Relaxed structures: Cmcm CrB(010) on R-3m Sb(0001)

15 cells of CrB(010) on 8 of Sb(0001), with [001] along [1-210]; the film is strained by +3.3% and −0.4% in the plane and −0.6% along its normal. The learned potential PET-MAD placed the film on the substrate, for up to three pairs of terminations. DFT then relaxed up to 6 Å on each side of the interface, with the rest of the substrate held and the rest of the film rigid, and the same atoms of each slab alone.

The interface (90 B, 90 Cr and 64 Sb atoms), relaxed in r2SCAN+rVV10:
244
Lattice="8.6593 0 0 0 14.9984 0 0 0 38.4" pbc="T T F"
Sb 0.001 0.005 6.757
Sb 4.33 0.005 6.757
Sb 2.166 3.755 6.757
Sb 6.495 3.755 6.757
Sb 0.001 7.504 6.757
Sb 4.33 7.504 6.757
Sb 2.166 11.254 6.757
Sb 6.495 11.254 6.757
Sb 2.168 1.255 8.258
Sb 6.497 1.255 8.258
Sb 0.003 5.004 8.258
Sb 4.332 5.004 8.258
Sb 2.168 8.754 8.258
Sb 6.497 8.754 8.258
Sb 0.003 12.503 8.258
Sb 4.332 12.503 8.258
Sb 0.005 2.503 10.578
Sb 4.335 2.503 10.578
Sb 2.17 6.253 10.578
Sb 6.499 6.253 10.578
Sb 0.005 10.002 10.578
Sb 4.335 10.002 10.578
Sb 2.17 13.752 10.578
Sb 6.499 13.752 10.578
Sb 0 0 12.068
Sb 4.33 0 12.068
Sb 2.165 3.75 12.068
Sb 6.494 3.75 12.068
Sb 0 7.499 12.068
Sb 4.33 7.499 12.068
Sb 2.165 11.249 12.068
Sb 6.494 11.249 12.068
Sb 2.165 1.25 14.33
Sb 6.494 1.25 14.33
Sb 0 5 14.33
Sb 4.33 5 14.33
Sb 2.165 8.749 14.33
Sb 6.494 8.749 14.33
Sb 0 12.499 14.33
Sb 4.33 12.499 14.33
Sb 4.328 9.999 15.837
Sb 4.329 2.412 15.877
Sb -0.001 2.492 15.872
Sb 2.155 6.274 15.875
Sb 6.502 6.272 15.872
Sb 2.166 13.729 15.893
Sb 6.493 13.727 15.892
Sb 8.654 10.095 15.969
Sb 2.195 3.662 17.942
Sb 6.478 3.659 17.914
Sb 2.133 11.338 17.933
Sb 6.516 11.34 17.928
Sb 4.332 14.762 17.944
Sb 8.655 0.091 18.145
Sb 8.65 7.385 18.127
Sb 2.313 1.229 19.488
Sb 6.343 1.241 19.489
Sb 8.656 4.835 19.462
Sb 4.308 7.531 19.5
Sb 8.652 12.521 19.527
Sb 4.347 4.79 19.633
Sb 1.624 9.104 20.061
Sb 6.993 9.101 20.059
Sb 4.311 11.979 20.114
Cr 8.639 1.487 21.934
Cr 2.891 4.482 21.937
Cr 5.724 4.481 21.942
Cr 2.884 7.53 21.879
Cr 5.735 7.53 21.88
Cr 8.639 7.517 21.906
Cr 8.639 10.461 21.899
Cr 5.735 13.467 21.95
Cr 2.845 1.481 21.97
Cr 5.775 1.482 21.968
Cr 8.64 4.505 21.966
Cr 2.879 10.518 21.958
Cr 5.74 10.518 21.957
Cr 2.884 13.467 21.95
Cr 8.64 13.458 21.96
B 1.422 3.004 22.416
B 4.309 2.965 22.439
B 7.197 3.005 22.416
B 1.439 6.003 22.396
B 4.309 6.005 22.442
B 7.179 6.002 22.397
B 1.419 14.961 22.418
B 4.31 14.99 22.425
B 7.201 14.961 22.418
B 1.426 8.998 22.531
B 4.31 9.021 22.468
B 7.193 8.999 22.53
B 1.43 11.982 22.457
B 7.19 11.983 22.456
B 4.309 11.994 22.573
B 2.865 5.994 23.44
B 5.754 5.995 23.442
B 8.639 6.006 23.437
B 2.863 2.997 23.463
B 5.755 2.996 23.464
B 8.639 2.989 23.451
B 2.875 8.99 23.486
B 5.744 8.99 23.486
B 8.639 8.984 23.492
B 2.851 12.003 23.513
B 5.768 12.003 23.512
B 8.639 11.975 23.466
B 2.863 14.986 23.466
B 5.756 14.987 23.465
B 8.639 14.996 23.453
Cr 1.419 1.49 24.107
Cr 4.309 1.489 24.12
Cr 7.2 1.49 24.106
Cr 1.419 4.509 24.11
Cr 4.309 4.499 24.106
Cr 7.2 4.509 24.111
Cr 1.424 7.478 24.107
Cr 4.309 7.492 24.098
Cr 7.195 7.478 24.108
Cr 1.418 10.496 24.125
Cr 4.31 10.479 24.135
Cr 7.201 10.496 24.125
Cr 1.411 13.492 24.119
Cr 4.31 13.517 24.124
Cr 7.208 13.492 24.119
Cr 2.864 2.996 25.72
Cr 5.755 2.996 25.72
Cr 8.639 2.995 25.718
Cr 2.866 5.994 25.718
Cr 5.753 5.994 25.718
Cr 8.639 5.996 25.716
Cr 2.865 8.993 25.73
Cr 5.754 8.993 25.73
Cr 8.639 8.99 25.73
Cr 2.863 11.993 25.736
Cr 5.756 11.993 25.736
Cr 8.639 11.996 25.726
Cr 2.862 14.996 25.726
Cr 5.757 14.996 25.726
Cr 8.639 14.997 25.723
B 1.423 1.495 26.338
B 4.309 1.495 26.338
B 7.196 1.495 26.338
B 1.423 4.495 26.338
B 4.309 4.495 26.338
B 7.196 4.495 26.338
B 1.423 7.495 26.338
B 4.309 7.495 26.338
B 7.196 7.495 26.338
B 1.423 10.494 26.338
B 4.309 10.494 26.338
B 7.196 10.494 26.338
B 1.423 13.494 26.338
B 4.309 13.494 26.338
B 7.196 13.494 26.338
B 2.866 1.496 27.357
B 5.753 1.496 27.357
B 8.639 1.496 27.357
B 2.866 4.495 27.357
B 5.753 4.495 27.357
B 8.639 4.495 27.357
B 2.866 7.495 27.357
B 5.753 7.495 27.357
B 8.639 7.495 27.357
B 2.866 10.495 27.357
B 5.753 10.495 27.357
B 8.639 10.495 27.357
B 2.866 13.494 27.357
B 5.753 13.494 27.357
B 8.639 13.494 27.357
Cr 1.424 2.996 27.96
Cr 4.31 2.996 27.96
Cr 7.196 2.996 27.96
Cr 1.424 5.995 27.96
Cr 4.31 5.995 27.96
Cr 7.196 5.995 27.96
Cr 1.424 8.995 27.96
Cr 4.31 8.995 27.96
Cr 7.196 8.995 27.96
Cr 1.424 11.995 27.96
Cr 4.31 11.995 27.96
Cr 7.196 11.995 27.96
Cr 1.424 14.994 27.96
Cr 4.31 14.994 27.96
Cr 7.196 14.994 27.96
Cr 2.867 1.498 29.574
Cr 5.754 1.498 29.574
Cr 8.64 1.498 29.574
Cr 2.867 4.498 29.574
Cr 5.754 4.498 29.574
Cr 8.64 4.498 29.574
Cr 2.867 7.497 29.574
Cr 5.754 7.497 29.574
Cr 8.64 7.497 29.574
Cr 2.867 10.497 29.574
Cr 5.754 10.497 29.574
Cr 8.64 10.497 29.574
Cr 2.867 13.497 29.574
Cr 5.754 13.497 29.574
Cr 8.64 13.497 29.574
B 1.423 2.995 30.197
B 4.309 2.995 30.197
B 7.196 2.995 30.197
B 1.423 5.995 30.197
B 4.309 5.995 30.197
B 7.196 5.995 30.197
B 1.423 8.995 30.197
B 4.309 8.995 30.197
B 7.196 8.995 30.197
B 1.423 11.994 30.197
B 4.309 11.994 30.197
B 7.196 11.994 30.197
B 1.423 14.994 30.197
B 4.309 14.994 30.197
B 7.196 14.994 30.197
B 2.867 2.993 31.286
B 5.753 2.993 31.286
B 8.64 2.993 31.286
B 2.867 5.992 31.286
B 5.753 5.992 31.286
B 8.64 5.992 31.286
B 2.867 8.992 31.286
B 5.753 8.992 31.286
B 8.64 8.992 31.286
B 2.867 11.992 31.286
B 5.753 11.992 31.286
B 8.64 11.992 31.286
B 2.867 14.992 31.286
B 5.753 14.992 31.286
B 8.64 14.992 31.286
Cr 1.422 1.493 31.692
Cr 4.308 1.493 31.692
Cr 7.194 1.493 31.692
Cr 1.422 4.493 31.692
Cr 4.308 4.493 31.692
Cr 7.194 4.493 31.692
Cr 1.422 7.493 31.692
Cr 4.308 7.493 31.692
Cr 7.194 7.493 31.692
Cr 1.422 10.492 31.692
Cr 4.308 10.492 31.692
Cr 7.194 10.492 31.692
Cr 1.422 13.492 31.692
Cr 4.308 13.492 31.692
Cr 7.194 13.492 31.692

The strained slab of Cmcm CrB(010) alone (90 B and 90 Cr atoms), relaxed in r2SCAN+rVV10:
180
Lattice="8.6593 0 0 0 14.9984 0 0 0 23.04" pbc="T T F"
Cr 2.865 1.512 6.695
Cr 5.751 1.512 6.695
Cr 8.638 1.512 6.695
Cr 2.865 4.512 6.695
Cr 5.751 4.512 6.695
Cr 8.638 4.512 6.695
Cr 2.865 7.511 6.695
Cr 5.751 7.511 6.695
Cr 8.638 7.511 6.695
Cr 2.865 10.511 6.695
Cr 5.751 10.511 6.695
Cr 8.638 10.511 6.695
Cr 2.865 13.511 6.695
Cr 5.751 13.511 6.695
Cr 8.638 13.511 6.695
B 1.422 0.012 7.045
B 4.308 0.012 7.045
B 7.195 0.012 7.045
B 1.422 3.012 7.045
B 4.308 3.012 7.045
B 7.195 3.012 7.045
B 1.422 6.012 7.045
B 4.308 6.012 7.045
B 7.195 6.012 7.045
B 1.422 9.011 7.045
B 4.308 9.011 7.045
B 7.195 9.011 7.045
B 1.422 12.011 7.045
B 4.308 12.011 7.045
B 7.195 12.011 7.045
B 2.865 0.012 8.152
B 5.752 0.012 8.152
B 8.638 0.012 8.152
B 2.865 3.012 8.152
B 5.751 3.012 8.152
B 8.638 3.012 8.152
B 2.865 6.012 8.152
B 5.751 6.012 8.152
B 8.638 6.012 8.152
B 2.865 9.011 8.152
B 5.751 9.011 8.152
B 8.638 9.011 8.152
B 2.865 12.011 8.152
B 5.752 12.011 8.152
B 8.638 12.011 8.152
Cr 1.422 1.512 8.796
Cr 4.308 1.512 8.796
Cr 7.195 1.512 8.796
Cr 1.422 4.512 8.796
Cr 4.308 4.512 8.796
Cr 7.195 4.512 8.796
Cr 1.422 7.511 8.796
Cr 4.308 7.511 8.796
Cr 7.195 7.511 8.796
Cr 1.422 10.511 8.796
Cr 4.308 10.511 8.796
Cr 7.195 10.511 8.796
Cr 1.422 13.511 8.796
Cr 4.308 13.511 8.796
Cr 7.195 13.511 8.796
Cr 2.865 0.013 10.401
Cr 5.751 0.013 10.401
Cr 8.638 0.013 10.401
Cr 2.865 3.012 10.401
Cr 5.751 3.012 10.401
Cr 8.638 3.012 10.401
Cr 2.865 6.012 10.401
Cr 5.751 6.012 10.401
Cr 8.638 6.012 10.401
Cr 2.865 9.012 10.401
Cr 5.751 9.012 10.401
Cr 8.638 9.012 10.401
Cr 2.865 12.011 10.401
Cr 5.751 12.011 10.401
Cr 8.638 12.011 10.401
B 1.422 1.512 11.012
B 4.308 1.512 11.012
B 7.194 1.512 11.012
B 1.422 4.512 11.012
B 4.308 4.512 11.012
B 7.194 4.512 11.012
B 1.422 7.512 11.012
B 4.308 7.512 11.012
B 7.194 7.512 11.012
B 1.422 10.511 11.012
B 4.308 10.511 11.012
B 7.194 10.511 11.012
B 1.422 13.511 11.012
B 4.308 13.511 11.012
B 7.194 13.511 11.012
B 2.865 1.512 12.032
B 5.751 1.512 12.032
B 8.638 1.512 12.032
B 2.865 4.512 12.032
B 5.751 4.512 12.032
B 8.638 4.512 12.032
B 2.865 7.512 12.032
B 5.751 7.512 12.032
B 8.638 7.512 12.032
B 2.865 10.511 12.032
B 5.751 10.511 12.032
B 8.638 10.511 12.032
B 2.865 13.511 12.032
B 5.751 13.511 12.032
B 8.638 13.511 12.032
Cr 1.422 0.013 12.634
Cr 4.309 0.013 12.634
Cr 7.195 0.013 12.634
Cr 1.422 3.013 12.634
Cr 4.309 3.013 12.634
Cr 7.195 3.013 12.634
Cr 1.422 6.012 12.634
Cr 4.309 6.012 12.634
Cr 7.195 6.012 12.634
Cr 1.422 9.012 12.634
Cr 4.309 9.012 12.634
Cr 7.195 9.012 12.634
Cr 1.422 12.012 12.634
Cr 4.309 12.012 12.634
Cr 7.195 12.012 12.634
Cr 2.866 1.515 14.248
Cr 5.753 1.515 14.248
Cr 8.639 1.515 14.248
Cr 2.866 4.515 14.248
Cr 5.753 4.515 14.248
Cr 8.639 4.515 14.248
Cr 2.866 7.514 14.248
Cr 5.753 7.514 14.248
Cr 8.639 7.514 14.248
Cr 2.866 10.514 14.248
Cr 5.753 10.514 14.248
Cr 8.639 10.514 14.248
Cr 2.866 13.514 14.248
Cr 5.753 13.514 14.248
Cr 8.639 13.514 14.248
B 1.422 0.012 14.871
B 4.308 0.012 14.871
B 7.195 0.012 14.871
B 1.422 3.012 14.871
B 4.308 3.012 14.871
B 7.195 3.012 14.871
B 1.422 6.012 14.871
B 4.308 6.012 14.871
B 7.195 6.012 14.871
B 1.422 9.011 14.871
B 4.308 9.011 14.871
B 7.195 9.011 14.871
B 1.422 12.011 14.871
B 4.308 12.011 14.871
B 7.195 12.011 14.871
B 2.865 0.01 15.961
B 5.752 0.01 15.961
B 8.638 0.01 15.961
B 2.865 3.01 15.961
B 5.752 3.01 15.961
B 8.638 3.01 15.961
B 2.865 6.009 15.961
B 5.752 6.009 15.961
B 8.638 6.009 15.961
B 2.865 9.009 15.961
B 5.752 9.009 15.961
B 8.638 9.009 15.961
B 2.865 12.009 15.961
B 5.752 12.009 15.961
B 8.638 12.009 15.961
Cr 1.42 1.51 16.366
Cr 4.307 1.51 16.366
Cr 7.193 1.51 16.366
Cr 1.42 4.51 16.366
Cr 4.307 4.51 16.366
Cr 7.193 4.51 16.366
Cr 1.42 7.51 16.366
Cr 4.307 7.51 16.366
Cr 7.193 7.51 16.366
Cr 1.42 10.509 16.366
Cr 4.307 10.509 16.366
Cr 7.193 10.509 16.366
Cr 1.42 13.509 16.366
Cr 4.307 13.509 16.366
Cr 7.193 13.509 16.366

The interface (90 B, 90 Cr and 64 Sb atoms), relaxed in r2SCAN+rVV10:
244
Lattice="8.6593 0 0 0 14.9984 0 0 0 38.4" pbc="T T F"
Sb 0.001 0.005 6.635
Sb 4.33 0.005 6.635
Sb 2.166 3.755 6.635
Sb 6.495 3.755 6.635
Sb 0.001 7.504 6.635
Sb 4.33 7.504 6.635
Sb 2.166 11.254 6.635
Sb 6.495 11.254 6.635
Sb 2.168 1.255 8.137
Sb 6.497 1.255 8.137
Sb 0.003 5.004 8.137
Sb 4.332 5.004 8.137
Sb 2.168 8.754 8.137
Sb 6.497 8.754 8.137
Sb 0.003 12.503 8.137
Sb 4.332 12.503 8.137
Sb 0.005 2.503 10.457
Sb 4.335 2.503 10.457
Sb 2.17 6.253 10.457
Sb 6.499 6.253 10.457
Sb 0.005 10.002 10.457
Sb 4.335 10.002 10.457
Sb 2.17 13.752 10.457
Sb 6.499 13.752 10.457
Sb 0 0 11.946
Sb 4.33 0 11.946
Sb 2.165 3.75 11.946
Sb 6.494 3.75 11.946
Sb 0 7.499 11.946
Sb 4.33 7.499 11.946
Sb 2.165 11.249 11.946
Sb 6.494 11.249 11.946
Sb 2.165 1.25 14.208
Sb 6.494 1.25 14.208
Sb 0 5 14.208
Sb 4.33 5 14.208
Sb 2.165 8.749 14.208
Sb 6.494 8.749 14.208
Sb 0 12.499 14.208
Sb 4.33 12.499 14.208
Sb 0.002 2.514 15.681
Sb 2.179 6.268 15.706
Sb 6.474 6.272 15.707
Sb 2.167 13.768 15.738
Sb 6.494 13.762 15.73
Sb 4.307 10.033 15.77
Sb 8.656 9.982 15.793
Sb 4.345 2.482 15.915
Sb 0.026 7.345 17.749
Sb 0.038 0.194 17.763
Sb 2.222 3.809 17.784
Sb 6.499 3.825 17.764
Sb 4.332 7.534 18.013
Sb 6.529 11.149 17.988
Sb 4.38 0.107 18.081
Sb 1.935 11.288 18.194
Sb 4.364 4.991 19.322
Sb 2.121 1.423 19.391
Sb 6.622 1.468 19.395
Sb 6.647 8.595 19.465
Sb 2.023 8.662 19.478
Sb 8.329 12.907 19.515
Sb 0.058 4.999 19.643
Sb 4.322 12.199 19.725
B 0.106 0.342 21.641
B 3.012 0.325 21.636
B 5.855 0.318 21.638
B 0.103 3.33 21.573
B 2.989 3.359 21.627
B 5.87 3.362 21.626
B 0.103 6.407 21.597
B 2.986 6.371 21.622
B 5.877 6.365 21.621
B 0.101 9.375 21.615
B 3.037 9.381 21.639
B 5.832 9.394 21.641
B 5.901 12.347 21.633
B 0.146 12.31 21.684
B 2.945 12.358 21.655
Cr 1.569 1.829 21.912
Cr 7.29 1.83 21.913
Cr 4.427 4.862 21.894
Cr 1.573 7.895 21.948
Cr 7.285 7.891 21.949
Cr 4.434 1.857 22.044
Cr 1.536 4.869 21.979
Cr 7.326 4.866 21.977
Cr 1.549 10.842 22.048
Cr 4.431 10.865 22.022
Cr 4.433 13.843 21.989
Cr 7.335 13.825 21.965
Cr 4.434 7.849 22.051
Cr 7.33 10.848 22.06
Cr 1.556 13.861 22.062
Cr 0.104 0.36 23.722
Cr 2.987 0.36 23.718
Cr 5.883 0.358 23.715
Cr 5.875 3.348 23.704
Cr 0.102 3.361 23.683
Cr 2.994 3.352 23.706
Cr 0.103 6.356 23.693
Cr 2.995 6.367 23.708
Cr 5.872 6.366 23.709
Cr 0.105 9.357 23.716
Cr 2.988 9.35 23.726
Cr 5.882 9.355 23.725
Cr 0.103 12.355 23.734
Cr 2.99 12.355 23.734
Cr 5.881 12.354 23.728
B 1.546 1.863 24.261
B 4.436 1.857 24.287
B 7.32 1.861 24.26
B 1.546 4.857 24.257
B 4.434 4.856 24.258
B 7.321 4.856 24.258
B 1.549 7.854 24.269
B 4.434 7.854 24.297
B 7.319 7.855 24.267
B 1.548 10.855 24.301
B 4.435 10.853 24.285
B 7.321 10.855 24.303
B 1.546 13.861 24.296
B 4.437 13.861 24.277
B 7.322 13.858 24.271
B 0.104 1.867 25.3
B 2.986 1.863 25.311
B 5.883 1.862 25.312
B 0.104 4.856 25.293
B 2.991 4.857 25.299
B 5.877 4.857 25.299
B 0.104 7.852 25.303
B 2.987 7.851 25.318
B 5.883 7.851 25.317
B 0.105 10.851 25.327
B 2.994 10.855 25.323
B 5.875 10.857 25.323
B 0.1 13.863 25.319
B 2.994 13.86 25.32
B 5.881 13.859 25.313
Cr 1.549 0.366 25.929
Cr 4.435 0.36 25.928
Cr 7.321 0.364 25.929
Cr 1.548 3.36 25.921
Cr 4.434 3.365 25.927
Cr 7.321 3.36 25.92
Cr 4.434 6.348 25.93
Cr 1.546 6.354 25.922
Cr 7.322 6.354 25.921
Cr 1.547 9.35 25.931
Cr 7.323 9.35 25.931
Cr 4.435 9.354 25.933
Cr 1.549 12.359 25.936
Cr 4.434 12.362 25.932
Cr 7.32 12.359 25.935
Cr 0.105 1.859 27.552
Cr 2.991 1.859 27.552
Cr 5.878 1.859 27.552
Cr 0.105 4.858 27.552
Cr 2.991 4.858 27.552
Cr 5.878 4.858 27.552
Cr 0.105 7.858 27.552
Cr 2.991 7.858 27.552
Cr 5.878 7.858 27.552
Cr 0.105 10.857 27.552
Cr 2.991 10.857 27.552
Cr 5.878 10.857 27.552
Cr 0.105 13.857 27.552
Cr 2.991 13.857 27.552
Cr 5.878 13.857 27.552
B 1.548 0.358 28.152
B 4.434 0.358 28.152
B 7.321 0.358 28.152
B 1.548 3.357 28.152
B 4.434 3.357 28.152
B 7.321 3.357 28.152
B 1.548 6.357 28.152
B 4.434 6.357 28.152
B 7.321 6.357 28.152
B 1.548 9.357 28.152
B 4.434 9.357 28.152
B 7.321 9.357 28.152
B 1.548 12.356 28.152
B 4.434 12.356 28.152
B 7.321 12.356 28.152
B 0.105 0.357 29.216
B 2.991 0.357 29.216
B 5.878 0.357 29.216
B 0.105 3.356 29.216
B 2.991 3.356 29.216
B 5.878 3.356 29.216
B 0.105 6.356 29.216
B 2.991 6.356 29.216
B 5.878 6.356 29.216
B 0.105 9.356 29.216
B 2.991 9.356 29.216
B 5.878 9.356 29.216
B 0.105 12.355 29.216
B 2.991 12.355 29.216
B 5.878 12.355 29.216
Cr 1.548 1.856 29.744
Cr 4.435 1.856 29.744
Cr 7.321 1.856 29.744
Cr 1.548 4.856 29.744
Cr 4.435 4.856 29.744
Cr 7.321 4.856 29.744
Cr 1.548 7.855 29.744
Cr 4.435 7.855 29.744
Cr 7.321 7.855 29.744
Cr 1.548 10.855 29.744
Cr 4.435 10.855 29.744
Cr 7.321 10.855 29.744
Cr 1.548 13.854 29.744
Cr 4.435 13.854 29.744
Cr 7.321 13.854 29.744
Cr 0.107 0.358 31.481
Cr 2.994 0.358 31.481
Cr 5.88 0.358 31.481
Cr 0.107 3.357 31.481
Cr 2.994 3.357 31.481
Cr 5.88 3.357 31.481
Cr 0.107 6.357 31.481
Cr 2.994 6.357 31.481
Cr 5.88 6.357 31.481
Cr 0.107 9.357 31.481
Cr 2.994 9.357 31.481
Cr 5.88 9.357 31.481
Cr 0.107 12.357 31.481
Cr 2.994 12.357 31.481
Cr 5.88 12.357 31.481
B 1.551 1.858 31.813
B 4.437 1.858 31.813
B 7.323 1.858 31.813
B 1.551 4.857 31.813
B 4.437 4.857 31.813
B 7.323 4.857 31.813
B 1.551 7.857 31.813
B 4.437 7.857 31.813
B 7.323 7.857 31.813
B 1.551 10.857 31.813
B 4.437 10.857 31.813
B 7.323 10.857 31.813
B 1.551 13.857 31.813
B 4.437 13.857 31.813
B 7.323 13.857 31.813

The strained slab of Cmcm CrB(010) alone (90 B and 90 Cr atoms), relaxed in r2SCAN+rVV10:
180
Lattice="8.6593 0 0 0 14.9984 0 0 0 24" pbc="T T F"
B 0.11 0.389 6.877
B 2.996 0.389 6.877
B 5.883 0.389 6.877
B 0.11 3.389 6.877
B 2.996 3.389 6.877
B 5.883 3.389 6.877
B 0.11 6.388 6.877
B 2.996 6.388 6.877
B 5.883 6.388 6.877
B 0.11 9.388 6.877
B 2.996 9.388 6.877
B 5.883 9.388 6.877
B 0.11 12.388 6.877
B 2.996 12.388 6.877
B 5.883 12.388 6.877
Cr 1.553 1.889 7.279
Cr 4.44 1.889 7.279
Cr 7.326 1.889 7.279
Cr 1.554 4.889 7.279
Cr 4.44 4.889 7.279
Cr 7.326 4.889 7.279
Cr 1.553 7.888 7.279
Cr 4.44 7.888 7.279
Cr 7.326 7.888 7.279
Cr 1.554 10.888 7.279
Cr 4.44 10.888 7.279
Cr 7.326 10.888 7.279
Cr 1.553 13.888 7.279
Cr 4.44 13.888 7.279
Cr 7.326 13.888 7.279
Cr 0.11 0.389 8.973
Cr 2.996 0.389 8.973
Cr 5.883 0.389 8.973
Cr 0.11 3.388 8.973
Cr 2.996 3.388 8.973
Cr 5.883 3.388 8.973
Cr 0.11 6.388 8.973
Cr 2.996 6.388 8.973
Cr 5.883 6.388 8.973
Cr 0.11 9.388 8.973
Cr 2.996 9.388 8.973
Cr 5.883 9.388 8.973
Cr 0.11 12.387 8.973
Cr 2.996 12.387 8.973
Cr 5.883 12.387 8.973
B 1.553 1.889 9.545
B 4.439 1.889 9.545
B 7.326 1.889 9.545
B 1.553 4.888 9.545
B 4.439 4.888 9.545
B 7.326 4.888 9.545
B 1.553 7.888 9.545
B 4.439 7.888 9.545
B 7.326 7.888 9.545
B 1.553 10.888 9.545
B 4.439 10.888 9.545
B 7.326 10.888 9.545
B 1.553 13.887 9.545
B 4.439 13.887 9.545
B 7.326 13.887 9.545
B 0.11 1.889 10.578
B 2.996 1.889 10.578
B 5.883 1.889 10.578
B 0.11 4.888 10.578
B 2.996 4.888 10.578
B 5.883 4.888 10.578
B 0.11 7.888 10.578
B 2.996 7.888 10.578
B 5.883 7.888 10.578
B 0.11 10.888 10.578
B 2.996 10.888 10.578
B 5.883 10.888 10.578
B 0.11 13.887 10.578
B 2.996 13.887 10.578
B 5.883 13.887 10.578
Cr 1.553 0.389 11.185
Cr 4.439 0.389 11.185
Cr 7.326 0.389 11.185
Cr 1.553 3.389 11.185
Cr 4.439 3.389 11.185
Cr 7.326 3.389 11.185
Cr 1.553 6.388 11.185
Cr 4.439 6.388 11.185
Cr 7.326 6.388 11.185
Cr 1.553 9.388 11.185
Cr 4.439 9.388 11.185
Cr 7.326 9.388 11.185
Cr 1.553 12.387 11.185
Cr 4.439 12.387 11.185
Cr 7.326 12.387 11.185
Cr 0.11 1.889 12.812
Cr 2.996 1.889 12.812
Cr 5.883 1.889 12.812
Cr 0.11 4.889 12.812
Cr 2.996 4.889 12.812
Cr 5.883 4.889 12.812
Cr 0.11 7.888 12.812
Cr 2.996 7.888 12.812
Cr 5.883 7.888 12.812
Cr 0.11 10.888 12.812
Cr 2.996 10.888 12.812
Cr 5.883 10.888 12.812
Cr 0.11 13.888 12.812
Cr 2.996 13.888 12.812
Cr 5.883 13.888 12.812
B 1.553 0.388 13.413
B 4.439 0.388 13.413
B 7.326 0.388 13.413
B 1.553 3.388 13.413
B 4.439 3.388 13.413
B 7.326 3.388 13.413
B 1.553 6.388 13.413
B 4.439 6.388 13.413
B 7.326 6.388 13.413
B 1.553 9.387 13.413
B 4.439 9.387 13.413
B 7.326 9.387 13.413
B 1.553 12.387 13.413
B 4.439 12.387 13.413
B 7.326 12.387 13.413
B 0.11 0.387 14.476
B 2.996 0.387 14.476
B 5.882 0.387 14.476
B 0.11 3.387 14.476
B 2.996 3.387 14.476
B 5.882 3.387 14.476
B 0.11 6.386 14.476
B 2.996 6.386 14.476
B 5.882 6.386 14.476
B 0.11 9.386 14.476
B 2.996 9.386 14.476
B 5.882 9.386 14.476
B 0.11 12.386 14.476
B 2.996 12.386 14.476
B 5.882 12.386 14.476
Cr 1.553 1.886 15.005
Cr 4.44 1.886 15.005
Cr 7.326 1.886 15.005
Cr 1.553 4.886 15.005
Cr 4.44 4.886 15.005
Cr 7.326 4.886 15.005
Cr 1.553 7.886 15.005
Cr 4.44 7.886 15.005
Cr 7.326 7.886 15.005
Cr 1.553 10.885 15.005
Cr 4.44 10.885 15.005
Cr 7.326 10.885 15.005
Cr 1.553 13.885 15.005
Cr 4.44 13.885 15.005
Cr 7.326 13.885 15.005
Cr 0.112 0.388 16.741
Cr 2.998 0.388 16.741
Cr 5.885 0.388 16.741
Cr 0.112 3.388 16.741
Cr 2.998 3.388 16.741
Cr 5.885 3.388 16.741
Cr 0.112 6.388 16.741
Cr 2.998 6.388 16.741
Cr 5.885 6.388 16.741
Cr 0.112 9.387 16.741
Cr 2.998 9.387 16.741
Cr 5.885 9.387 16.741
Cr 0.112 12.387 16.741
Cr 2.998 12.387 16.741
Cr 5.885 12.387 16.741
B 1.556 1.888 17.074
B 4.442 1.888 17.074
B 7.328 1.888 17.074
B 1.556 4.888 17.074
B 4.442 4.888 17.074
B 7.328 4.888 17.074
B 1.556 7.888 17.074
B 4.442 7.888 17.074
B 7.328 7.888 17.074
B 1.556 10.887 17.074
B 4.442 10.887 17.074
B 7.328 10.887 17.074
B 1.556 13.887 17.074
B 4.442 13.887 17.074
B 7.328 13.887 17.074
